Relaxed structures: Zn0.6875Cd0.3125Se/Zn0.25Cd0.75S on CdS0.8125Se0.1875(001)

Each layer is strained to the substrate's lattice, and an alloy is one quasirandom cell.

Bulk Zn0.25Cd0.75S, strained in its (001) plane (12 Cd, 16 S and 4 Zn atoms), relaxed in r2SCAN+rVV10:
32
Lattice="8.358 0 0 0 8.358 0 0 0 10.9437" pbc="T T T"
Zn 0.071 0.015 0.723
Cd 4.11 0.027 0.738
Cd 0.074 4.151 0.702
Cd 4.099 4.151 0.721
S 6.391 0.014 1.918
S 6.27 4.178 2.015
S 1.971 0 2.15
S 2.081 4.183 2.25
Zn 2.062 2.069 3.38
Cd 6.284 2.067 3.386
Zn 2.063 6.293 3.395
Cd 6.286 6.302 3.39
S 4.053 2.081 4.632
S 0.118 2.094 4.675
S 0.125 6.269 4.713
S 4.048 6.277 4.672
Cd 0.067 0.022 6.12
Cd 4.113 0.02 6.108
Cd 0.061 4.161 6.133
Cd 4.105 4.158 6.118
S 6.268 0.005 7.453
S 6.268 4.176 7.492
S 2.093 0.121 7.63
S 2.076 4.051 7.67
Zn 2.07 2.062 8.947
Cd 6.301 2.07 8.938
Cd 2.07 6.284 8.919
Cd 6.306 6.29 8.92
S 4.06 2.085 10.198
S 0.133 1.963 10.301
S 4.181 6.272 10.295
S 0.019 6.387 10.395

A superlattice of the two layers (23 Cd, 24 S, 24 Se and 25 Zn atoms), relaxed in r2SCAN:
96
Lattice="8.358 0 0 0 8.358 0 0 0 33.3651" pbc="T T T"
Zn 0.048 -0.001 0.676
Zn 0.048 4.197 0.724
Zn 4.126 4.196 0.655
Cd 4.142 8.356 0.685
Se 6.255 4.203 2.012
Se 2.103 4.196 2.106
Se 6.388 8.355 2.075
Se 1.975 0.005 2.161
Zn 2.059 2.107 3.441
Zn 6.302 2.108 3.38
Zn 6.302 6.272 3.432
Zn 2.06 6.274 3.455
Se 4.194 1.995 4.685
Se 4.178 6.377 4.734
Se 8.346 2.112 4.795
Se 0.008 6.265 4.842
Zn 0.012 0.031 6.17
Zn 4.172 0.029 6.166
Zn 0.01 4.168 6.17
Cd 4.149 4.164 6.189
Se 6.271 0.004 7.492
Se 2.092 0.109 7.575
Se 6.384 4.178 7.572
Se 1.958 4.068 7.661
Zn 2.052 2.075 9.115
Cd 6.318 2.072 9.142
Cd 2.052 6.285 9.106
Cd 6.323 6.287 9.13
Se 4.073 2.194 10.542
Se 0.117 2.053 10.674
Se 4.183 6.138 10.656
Se 0.013 6.263 10.786
Cd 4.177 0.02 12.045
Zn 0.025 0.004 12.083
Zn 0.02 4.129 12.068
Zn 4.171 4.134 12.077
Se 6.293 4.132 13.435
Se 6.38 0.005 13.499
Se 2.08 4.151 13.453
Se 1.999 8.355 13.519
Zn 2.059 2.084 14.835
Zn 2.06 6.245 14.8
Zn 6.326 6.242 14.8
Zn 6.32 2.076 14.854
Se 4.177 2.081 16.104
Se 4.184 6.254 16.059
Se 0.025 1.996 16.242
Se 0.025 6.346 16.204
Cd 0.051 4.186 17.718
Cd 4.121 4.185 17.698
Zn 0.052 8.34 17.701
Cd 4.13 8.33 17.686
S 6.389 8.331 18.933
S 6.257 4.197 19.061
S 1.978 8.34 19.117
S 2.093 4.188 19.239
Zn 2.065 2.064 20.38
Cd 6.28 2.052 20.39
Zn 2.065 6.287 20.42
Cd 6.282 6.3 20.466
S 0.121 2.089 21.696
S 4.048 2.074 21.661
S 4.034 6.277 21.731
S 0.137 6.267 21.768
Cd 0.067 0.029 23.18
Cd 4.107 0.026 23.17
Cd 0.058 4.149 23.192
Cd 4.097 4.146 23.177
S 6.264 0.007 24.527
S 6.262 4.178 24.571
S 2.091 0.125 24.707
S 2.071 4.053 24.752
Zn 2.069 2.061 26.043
Cd 6.287 2.069 26.034
Cd 2.072 6.291 26.018
Cd 6.293 6.297 26.02
S 4.05 2.084 27.318
S 0.125 1.959 27.398
S 4.173 6.282 27.427
S 0.014 6.414 27.505
Cd 0.065 4.157 28.726
Zn 0.06 0.035 28.815
Cd 4.095 0.037 28.838
Cd 4.078 4.151 28.805
S 6.385 0.041 30.033
S 6.277 4.165 30.065
S 1.956 0.026 30.279
S 2.037 4.187 30.32
Zn 2.031 2.114 31.527
Cd 6.314 2.102 31.516
Zn 2.033 6.281 31.5
Cd 6.314 6.281 31.45
S 4.058 2.202 32.746
S 4.065 6.174 32.711
S 0.111 2.109 32.896
S 0.105 6.27 32.861
